Relaxed structures: InS

In InS, every In atom was replaced by Al or Ga. Each began in the structure of InS, and the atoms and the lattice relaxed within its symmetry.

InS (I4/mmm), unstable to distortion according to a learned potential, relaxed in HSE06 (VASP):
{"group": "I4/mmm", "cell": {"a": 3.983, "c": 11.21}, "sites": [["In", "4e", 0, 0, 0.1243], ["S", "4e", 0, 0, 0.3478]]}

InS (I4/mmm), unstable to distortion according to a learned potential, relaxed in PBEsol (Quantum ESPRESSO):
{"group": "I4/mmm", "cell": {"a": 3.948, "c": 11.129}, "sites": [["In", "4e", 0, 0, 0.1245], ["S", "4e", 0, 0, 0.3506]]}

InS (I4/mmm), unstable to distortion according to a learned potential, relaxed in r2SCAN (VASP):
{"group": "I4/mmm", "cell": {"a": 3.985, "c": 11.267}, "sites": [["In", "4e", 0, 0, 0.1241], ["S", "4e", 0, 0, 0.3481]]}

InS (I4/mmm), unstable to distortion according to a learned potential, relaxed in WC (GPAW):
{"group": "I4/mmm", "cell": {"a": 3.943, "c": 11.138}, "sites": [["In", "4e", 0, 0, 0.1244], ["S", "4e", 0, 0, 0.351]]}

InS (I4/mmm), unstable to distortion according to a learned potential, relaxed in TM (VASP):
{"group": "I4/mmm", "cell": {"a": 3.947, "c": 11.217}, "sites": [["In", "4e", 0, 0, 0.1236], ["S", "4e", 0, 0, 0.3489]]}

InS (I4/mmm), unstable to distortion according to a learned potential, relaxed in SCAN (GPAW):
{"group": "I4/mmm", "cell": {"a": 3.978, "c": 11.194}, "sites": [["In", "4e", 0, 0, 0.1233], ["S", "4e", 0, 0, 0.3482]]}

InS (I4/mmm), unstable to distortion according to a learned potential, relaxed in LDA (SIESTA):
{"group": "I4/mmm", "cell": {"a": 3.936, "c": 11.061}, "sites": [["In", "4e", 0, 0, 0.1241], ["S", "4e", 0, 0, 0.3527]]}

AlS (I4/mmm), unstable to distortion according to a learned potential, relaxed in HSE06 (VASP):
{"group": "I4/mmm", "cell": {"a": 3.628, "c": 10.466}, "sites": [["Al", "4e", 0, 0, 0.1229], ["S", "4e", 0, 0, 0.3457]]}

AlS (I4/mmm), unstable to distortion according to a learned potential, relaxed in PBEsol (Quantum ESPRESSO):
{"group": "I4/mmm", "cell": {"a": 3.615, "c": 10.456}, "sites": [["Al", "4e", 0, 0, 0.123], ["S", "4e", 0, 0, 0.3474]]}

AlS (I4/mmm), unstable to distortion according to a learned potential, relaxed in r2SCAN (VASP):
{"group": "I4/mmm", "cell": {"a": 3.631, "c": 10.521}, "sites": [["Al", "4e", 0, 0, 0.1229], ["S", "4e", 0, 0, 0.3457]]}

AlS (I4/mmm), unstable to distortion according to a learned potential, relaxed in WC (GPAW):
{"group": "I4/mmm", "cell": {"a": 3.621, "c": 10.475}, "sites": [["Al", "4e", 0, 0, 0.1229], ["S", "4e", 0, 0, 0.3474]]}

AlS (I4/mmm), unstable to distortion according to a learned potential, relaxed in TM (VASP):
{"group": "I4/mmm", "cell": {"a": 3.599, "c": 10.502}, "sites": [["Al", "4e", 0, 0, 0.1222], ["S", "4e", 0, 0, 0.3458]]}

AlS (I4/mmm), unstable to distortion according to a learned potential, relaxed in SCAN (GPAW):
{"group": "I4/mmm", "cell": {"a": 3.633, "c": 10.518}, "sites": [["Al", "4e", 0, 0, 0.1225], ["S", "4e", 0, 0, 0.3456]]}

AlS (I4/mmm), unstable to distortion according to a learned potential, relaxed in LDA (SIESTA):
{"group": "I4/mmm", "cell": {"a": 3.612, "c": 10.382}, "sites": [["Al", "4e", 0, 0, 0.1231], ["S", "4e", 0, 0, 0.349]]}

GaS (I4/mmm), unstable to distortion according to a learned potential, relaxed in HSE06 (VASP):
{"group": "I4/mmm", "cell": {"a": 3.759, "c": 10.123}, "sites": [["Ga", "4e", 0, 0, 0.1228], ["S", "4e", 0, 0, 0.3507]]}

GaS (I4/mmm), unstable to distortion according to a learned potential, relaxed in PBEsol (Quantum ESPRESSO):
{"group": "I4/mmm", "cell": {"a": 3.716, "c": 10.083}, "sites": [["Ga", "4e", 0, 0, 0.1228], ["S", "4e", 0, 0, 0.3538]]}

GaS (I4/mmm), unstable to distortion according to a learned potential, relaxed in r2SCAN (VASP):
{"group": "I4/mmm", "cell": {"a": 3.753, "c": 10.149}, "sites": [["Ga", "4e", 0, 0, 0.1223], ["S", "4e", 0, 0, 0.351]]}

GaS (I4/mmm), unstable to distortion according to a learned potential, relaxed in WC (GPAW):
{"group": "I4/mmm", "cell": {"a": 3.713, "c": 10.174}, "sites": [["Ga", "4e", 0, 0, 0.1226], ["S", "4e", 0, 0, 0.3546]]}

GaS (I4/mmm), unstable to distortion according to a learned potential, relaxed in TM (VASP):
{"group": "I4/mmm", "cell": {"a": 3.713, "c": 10.172}, "sites": [["Ga", "4e", 0, 0, 0.1209], ["S", "4e", 0, 0, 0.3508]]}

GaS (I4/mmm), unstable to distortion according to a learned potential, relaxed in SCAN (GPAW):
{"group": "I4/mmm", "cell": {"a": 3.737, "c": 10.176}, "sites": [["Ga", "4e", 0, 0, 0.1218], ["S", "4e", 0, 0, 0.3514]]}

GaS (I4/mmm), unstable to distortion according to a learned potential, relaxed in LDA (SIESTA):
{"group": "I4/mmm", "cell": {"a": 3.701, "c": 10.051}, "sites": [["Ga", "4e", 0, 0, 0.1226], ["S", "4e", 0, 0, 0.3555]]}
